Relaxed surfaces of ZnMo3F20 (P-1)

Miller indices refer to the conventional cell with roughly a = 4.8 Å, b = 7.5 Å, c = 9.9 Å, alpha = 63.4°, beta = 91.4°, gamma = 89.2°. A slab's termination, or an adsorbate's site, needn't be the most stable one. Unless it was free, the lattice is the bulk crystal's, which may come from another functional.

A (012) slab (60 F, 9 Mo and 3 Zn atoms), relaxed in r2SCAN+rVV10+U with the first 27 atoms held:
72
Lattice="4.7571 0 0 0.3971 13.8475 0 0 0 29.1309" pbc="T T F"
F 1.856 5.951 12.118
F 3.627 10.311 12.185
F 1.431 8.953 12.34
F 4.177 13.162 12.639
F 1.244 0.664 12.697
F 3.767 1.914 12.702
F 1.474 11.345 12.688
F 3.878 5.23 13.001
F 1.479 3.808 13.123
F 3.469 8.283 13.342
Mo 4.509 0.627 13.738
Mo 2.426 9.767 13.671
Mo 2.232 5.335 13.806
F 1.189 6.818 14.134
F 3.179 11.294 14.354
F 0.78 9.871 14.476
F 3.017 0.59 14.78
F 0.481 1.939 14.838
F 3.184 3.757 14.789
F 0.891 13.187 14.775
F 3.227 6.149 15.137
F 1.031 4.79 15.292
F 2.802 9.151 15.359
Zn 4.539 3.522 16.153
F 1.916 11.741 16.946
F 3.29 2.254 17.013
F 1.094 0.895 17.168
F 1.822 0.214 7.321
F 1.869 3.202 7.616
F 4.073 4.498 7.621
F 4.148 7.465 7.712
F 1.823 5.776 7.817
F 1.622 8.825 7.812
F 4.146 10.062 7.84
F 4.223 13.328 8.225
F 1.829 11.91 8.294
Mo 2.63 4.412 8.748
Mo 4.862 8.706 8.82
Mo 2.564 13.433 9.012
F 1.141 1.083 9.326
F 3.437 3.079 9.695
F 3.422 5.674 9.815
F 0.909 7.442 9.849
F 1.19 4.323 9.868
F 3.399 8.671 9.905
F 0.814 10.021 9.979
F 3.491 11.859 10
F 3.158 0.405 10.341
F 1.335 12.888 10.465
Zn 4.899 11.537 11.296
F 1.152 3.274 17.507
F 3.93 5.099 17.488
F 3.933 7.67 17.515
F 1.398 6.425 17.558
F 1.456 9.617 17.84
F 3.967 11.199 17.914
F 3.135 0.221 18.169
Mo 2.092 1.714 18.496
Mo 4.668 6.421 18.611
Mo 2.277 11.05 18.599
F 1.385 12.575 19.055
F 2.841 3.236 19.188
F 0.441 1.815 19.294
F 3.237 9.462 19.4
F 0.602 5.078 19.622
F 3.143 6.383 19.612
F 0.616 7.682 19.716
F 1.128 10.458 20.075
F 2.458 1.086 20.179
F 3.291 11.692 20.179
Zn 4.156 10.095 21.036
F 4.413 9.418 22.616

A (100) slab (60 F, 9 Mo and 3 Zn atoms), relaxed in r2SCAN+rVV10+U:
72
Lattice="7.5389 0 0 -3.099 8.874 0 0 0 32.0391" pbc="T T F"
F -0.151 3.242 8.031
F 1.928 4.787 8.05
F 2.178 2.19 8.097
Mo 1.315 3.443 9.105
F 4.523 1.141 9.806
F 0.372 4.601 10.139
F 0.664 2.03 10.167
F 2.774 3.588 10.179
F 1.388 7.436 10.187
F 2.477 0.068 10.541
F 6.437 0.014 10.633
Mo 4.48 0.036 11.269
Zn 0.725 0.208 11.392
F 3.77 1.512 12.079
F -1.636 5.13 12.245
F -2.468 7.315 12.243
F 0.376 7.834 12.376
F 1.313 3.477 12.464
F -0.822 2.402 12.59
F 5.568 0.005 12.743
F 2.99 6.189 12.669
F 1.154 1.12 13.015
F 4.029 4.063 12.994
Mo 4.616 5.756 13.406
Mo 0.41 2.827 13.923
F -1.402 6.215 14.346
F 0.912 4.491 14.515
F 4.038 7.435 14.473
F -1.142 3.468 14.677
F 1.202 7.276 14.805
F 4.305 0.977 14.855
F -0.324 1.286 14.932
F 1.881 2.343 14.904
F 4.102 5.103 15.043
F -1.004 8.57 15.374
Mo 0.746 8.538 16.02
Zn 4.515 8.538 16.02
F 2.496 8.507 16.665
F 0.489 3.1 16.996
F 2.71 5.859 17.135
F 4.915 6.917 17.107
F 3.388 0.927 17.235
F 0.285 7.226 17.184
F 5.732 4.735 17.362
F 3.679 3.712 17.524
F 0.552 0.768 17.566
F 5.992 1.988 17.694
Mo 4.181 5.376 18.116
Mo -0.026 2.447 18.633
F 0.561 4.14 19.045
F 3.437 7.083 19.024
F -0.978 8.198 19.296
F 1.601 2.014 19.37
F 5.413 5.801 19.449
F 3.278 4.726 19.575
F 4.214 0.369 19.663
F 7.059 0.887 19.796
F 6.227 3.073 19.794
F 0.82 6.69 19.96
Zn 3.865 7.994 20.647
Mo 0.11 8.167 20.77
F -1.847 8.189 21.406
F 2.113 8.135 21.498
F 3.202 0.767 21.852
F 4.218 3.602 21.9
F 1.817 4.615 21.86
F 3.926 6.173 21.872
F 0.068 7.062 22.233
Mo 3.276 4.76 22.934
F 2.413 6.013 23.942
F 2.662 3.416 23.989
F 4.741 4.961 24.008

A (101) slab (60 F, 9 Mo and 3 Zn atoms), relaxed in r2SCAN+rVV10+U with the first 24 atoms held:
72
Lattice="7.5389 0 0 -3.1366 10.2154 0 0 0 26.4733" pbc="T T F"
F 0.749 0.365 11.42
F 3.774 5.124 11.471
F 3.083 9.335 11.478
F 1.027 4.456 11.786
F 1.335 6.952 12.346
F 5.728 1.621 12.633
F -1.01 5.845 12.613
Mo 4.568 9.283 12.579
F 3.776 0.421 12.733
F 4.045 7.39 12.886
F -1.354 8.521 12.997
Mo 0.708 5.494 13.237
Zn 4.478 5.494 13.237
F 2.77 2.466 13.476
F 4.91 3.597 13.587
F 0.777 0.351 13.74
F 3.227 9.366 13.84
Mo 4.387 1.705 13.894
F 2.426 5.142 13.86
F 0.081 4.035 14.128
F 0.389 6.531 14.687
F 5.872 1.652 14.996
F 5.181 5.864 15.002
F 3.803 0.407 15.054
F 6.811 1.379 6.87
F 1.84 1.263 7.194
F 1.059 6.719 7.404
F 0.497 3.443 7.779
F 0.982 9.315 7.838
Mo 0.425 1.7 8.248
F 2.991 8.139 8.172
F 5.529 4.192 8.321
F -0.967 8.001 8.291
F 3.819 2.738 8.612
F -2.734 10.067 8.675
Mo 1.053 7.803 8.869
Zn 4.767 7.986 9.05
F 6.519 1.822 9.359
F 2.614 4.671 9.372
F 4.604 6.04 9.361
F 1.499 2.049 9.665
Mo 4.33 4.124 9.724
F 0.121 6.418 9.666
F 2.277 7.245 10.112
F 0.443 8.919 10.184
F 5.903 4.191 10.686
F 3.938 2.789 10.919
F -2.379 8.234 10.899
F 3.795 2.753 15.575
F 5.017 8.198 15.554
F 3.053 6.796 15.788
F 0.973 2.068 16.289
F -0.861 3.742 16.362
Mo 4.625 6.863 16.75
F 1.295 4.57 16.807
F -0.083 8.938 16.808
F 4.352 4.947 17.113
F -1.198 6.316 17.102
F 2.436 9.165 17.114
Zn 4.188 3.001 17.423
Mo 0.363 3.184 17.605
F 4.15 0.92 17.798
F -2.403 8.25 17.862
F 2.383 2.986 18.182
F 3.426 6.795 18.152
Mo 0.991 9.287 18.225
F 5.964 2.849 18.301
F 0.434 1.672 18.635
F 0.919 7.544 18.694
F 0.358 4.268 19.069
F -0.424 9.724 19.28
F 2.144 9.608 19.603

A (01-1) slab (60 F, 9 Mo and 3 Zn atoms), relaxed in r2SCAN+rVV10+U with the first 26 atoms held:
72
Lattice="4.7571 0 0 0.2183 14.9061 0 0 0 27.8393" pbc="T T F"
F 3.68 10.116 11.579
F 3.687 1.606 11.834
F 1.049 5.114 11.775
F 1.975 11.723 12.022
F 3.238 14.347 12.2
F 4.336 7.196 12.256
F 1.527 9.383 12.464
F 1.65 2.422 12.721
F 3.573 4.814 12.989
F 0.998 0.129 13.109
Mo 2.644 0.936 13.198
Mo 0.308 5.817 13.271
Mo 2.729 10.698 13.345
F 4.374 11.506 13.433
F 1.8 6.821 13.553
F 3.723 9.213 13.821
F 3.846 2.251 14.078
F 1.037 4.439 14.286
F 2.353 12.193 14.342
F 3.616 14.818 14.52
F 1.686 10.029 14.709
F 4.323 6.521 14.767
F 1.692 1.518 14.963
Zn 0.337 2.788 15.514
F 3.74 4.057 16.064
F 1.327 13.961 16.26
F 2.799 2.522 7.288
F 1.059 11.288 7.31
F 3.623 7.459 7.36
F 1.217 0.568 7.754
F 4.234 13.269 7.784
F 2.929 5.34 7.871
F 1.604 8.366 8.192
F 3.546 10.889 8.52
F 0.54 2.93 8.555
F 0.933 6.114 8.744
Mo 2.006 1.864 8.791
Mo 2.592 6.913 8.773
Mo 0.235 11.967 8.788
F 3.462 0.782 9.061
F 1.735 12.951 9.135
F 3.811 8.259 9.567
F 2.74 3.173 9.823
F 0.964 10.528 9.771
F 3.332 5.947 10.149
F 1.248 1.082 10.269
F 4.276 12.619 10.321
F 1.655 7.608 10.492
Zn 0.296 8.896 10.986
F 4.013 10.493 16.238
F 2.031 5.695 16.397
F 3.405 8.31 16.612
F 4.408 1.153 16.764
F 1.574 3.375 16.956
F 2.001 11.274 17.247
F 3.859 13.656 17.45
F 1.392 8.979 17.586
Mo 3.037 9.788 17.63
Mo 2.77 4.736 17.779
F 4.419 5.545 17.84
Mo 0.591 14.655 17.765
F 1.845 0.787 18.038
F 3.761 3.282 18.357
F 4.204 11.112 18.489
F 2.395 6.294 18.682
F 1.344 13.323 18.804
F 3.828 8.783 18.933
F 4.339 0.435 19.248
F 1.727 4.163 19.171
F 2.109 10.318 19.504
Zn 0.748 11.436 19.993
F 4.511 12.385 21.071

A (1-10) slab (60 F, 9 Mo and 3 Zn atoms), relaxed in r2SCAN+rVV10+U with the first 32 atoms held:
72
Lattice="8.9461 0 0 3.5938 9.2491 0 0 0 28.1681" pbc="T T F"
F 3.058 6.174 11.514
Mo 9.347 8.68 11.889
F 7.512 8.589 12.183
F 3.098 1.937 12.264
F 8.5 1.838 12.432
Mo 1.335 2.306 12.615
F 5.204 4.791 12.644
F 4.842 7.181 12.734
F 5.88 0.758 13.116
F 2.05 3.931 13.085
F 9.613 7.436 13.191
F 7.957 4.453 13.269
F 1.532 0.508 13.438
Zn 6.155 8.111 13.811
F 7.184 6.465 14.183
F 9.705 2.52 14.353
F 11.644 8.786 14.431
F 6.667 3.042 14.537
F 2.837 6.215 14.506
F 7.468 9.041 14.888
F 3.512 2.182 14.977
Mo 7.382 4.667 15.007
F 9.162 5.135 15.189
F 5.619 5.036 15.358
F 4.798 7.633 15.439
Mo 2.963 7.542 15.733
F 10.074 7.45 16.026
F 5.659 0.799 16.108
F 2.116 0.7 16.276
Mo 3.896 1.168 16.459
F 7.765 3.653 16.488
F 7.403 6.043 16.577
F 9.153 3.352 6.536
F 7.043 2.093 7.316
F 7.057 4.646 7.433
Mo 8.146 3.333 8.058
F 9.287 1.989 8.679
F 9.229 4.611 8.781
F 11.222 9.043 8.973
F 5.333 5.525 9.42
F 7.246 3.195 9.647
Zn 0.062 0.049 10.037
F 4.646 7.575 10.32
F 5.491 0.686 10.606
F 9.213 7.362 10.649
F 4.067 4.159 10.731
F 1.351 0.923 11.045
F 9.883 3.308 11.135
Mo 4.81 5.791 11.161
F 6.606 6.217 11.309
F 11.185 8.749 11.669
F 4.621 2.801 16.915
F 3.263 6.276 17.003
F 12.036 8.872 16.964
F 7.699 8.64 17.296
F 10.053 2.914 17.659
Zn 8.63 6.897 17.72
F 3.352 1.409 18.202
F 5.465 5.173 18.474
F 5.021 7.736 18.471
F 7.777 2.105 18.702
F 10.119 6.995 18.673
F 8.57 4.56 18.947
Mo 9.298 2.901 19.322
F 7.204 6.862 19.382
F 1.007 1.238 19.689
Mo 5.391 6.479 19.741
F 1.876 3.665 19.981
F 3.649 6.139 20.063
F 8.563 3.026 20.992
F 5.976 5.272 20.978
F 5.421 7.774 21.025

A (001) slab (40 F, 6 Mo and 2 Zn atoms), relaxed in r2SCAN+rVV10+U:
48
Lattice="4.7571 0 0 0.0596 7.5387 0 0 0 32.7568" pbc="T T F"
F 1.846 3.563 7.321
F 1.15 5.57 8.173
F 3.843 3.677 8.486
Mo 2.179 4.284 8.973
F 3.159 5.799 9.394
F 1.43 2.692 9.507
F 3.68 1.01 10.329
F 0.953 4.893 10.418
F 3.106 3.802 10.783
F 1.162 0.054 11.129
Zn 4.512 4.465 11.932
F 3.764 6.503 11.919
Mo 4.422 0.681 11.952
F 0.394 2.391 11.965
F 2.928 1.313 12.777
F 1.122 5.141 13.115
F 3.28 4.037 13.435
F 0.4 0.338 13.571
F 1.064 3.089 14.395
F 2.799 6.183 14.452
Mo 2.058 4.564 14.901
F 0.407 5.167 15.433
F 3.084 3.211 15.617
F 1.443 0.613 16.163
F 2.421 5.175 16.594
F 0.78 2.578 17.14
F 3.457 0.621 17.324
Mo 1.806 1.224 17.856
F 1.124 7.144 18.305
F 2.8 2.7 18.362
F 3.464 5.45 19.185
F 0.584 1.751 19.321
F 2.742 0.647 19.641
F 0.935 4.475 19.98
Zn 4.109 1.324 20.825
F 3.47 3.397 20.792
Mo 4.199 5.107 20.805
F 0.159 6.824 20.837
F 2.701 5.735 21.628
F 0.758 1.986 21.974
F 2.911 0.895 22.339
F 0.184 4.778 22.427
F 2.434 3.097 23.249
F 0.765 7.528 23.363
Mo 1.685 1.504 23.783
F 0.021 2.111 24.271
F 2.714 0.218 24.584
F 2.018 2.225 25.436

A (111) slab (60 F, 9 Mo and 3 Zn atoms), relaxed in r2SCAN+rVV10+U with the first 31 atoms held:
72
Lattice="8.8824 0 0 -2.4495 9.0748 0 0 0 28.9763" pbc="T T F"
F 4.101 1.525 11.99
F 1.273 8.212 12.068
Mo 4.585 6.935 12.305
F -0.986 5.658 12.542
F 7.518 3.27 12.619
Mo 2.725 0.756 12.93
F 3.253 5.933 13.038
F 3.917 8.422 13.096
F 1.028 1.402 13.246
F -0.813 8.218 13.335
F 0.74 4.183 13.374
F 5.652 6.616 13.795
F 3.042 2.273 13.915
F 5.41 3.942 14.264
Zn -1.114 6.507 14.278
F 1.243 9.072 14.291
F 6.061 1.666 14.64
F 1.001 6.398 14.76
F 7.467 4.795 15.22
F 5.914 8.83 15.181
F 8.075 2.537 15.309
F 2.737 4.592 15.459
F 3.4 7.081 15.517
Mo 6.378 3.183 15.625
F 1.586 0.669 15.936
F -1.243 7.356 16.013
Mo 2.069 6.079 16.25
F 5.381 4.802 16.487
F 5.002 2.414 16.565
Mo -2.241 8.975 16.876
F 0.738 5.077 16.983
F 4.873 0.992 7.213
F 6.906 2.148 8.366
F 4.2 8.628 8.375
Mo 5.623 0.974 8.875
F -0.759 7.309 9.233
F 4.524 2.336 9.383
F 1.843 8.835 9.412
F -1.022 4.675 10.335
F 6.327 0.874 10.556
Zn 0.353 7.503 10.567
F -0.222 2.45 10.759
F 3.577 7.187 10.807
F 1.992 0.54 11.217
F 1.017 5.655 11.179
F 1.753 3.441 11.348
F 5.272 5.412 11.576
F 5.945 7.912 11.585
Mo 0.027 4.023 11.679
F 1.391 7.583 17.019
F 7.372 0.5 17.202
F 7.101 3.354 17.325
F 5.62 7.356 17.366
F 3.112 5.776 17.735
F 0.468 1.453 17.822
Zn 5.524 5.526 18.217
F -1.219 8.292 18.242
F 3.162 1.474 18.359
F -1.261 5.55 18.762
F 5.206 0.136 19.168
F 5.226 2.742 19.267
F 0.639 3.93 19.486
F 0.987 6.451 19.616
Mo 4.129 1.418 19.908
F 5.082 5.54 19.921
Mo -0.239 5.292 20.327
F 3.03 0.11 20.566
F 3.032 2.686 20.64
F 7.401 4.095 20.898
F -1.142 6.68 21.075
F 5.121 1.362 21.442
F 0.753 5.082 21.829
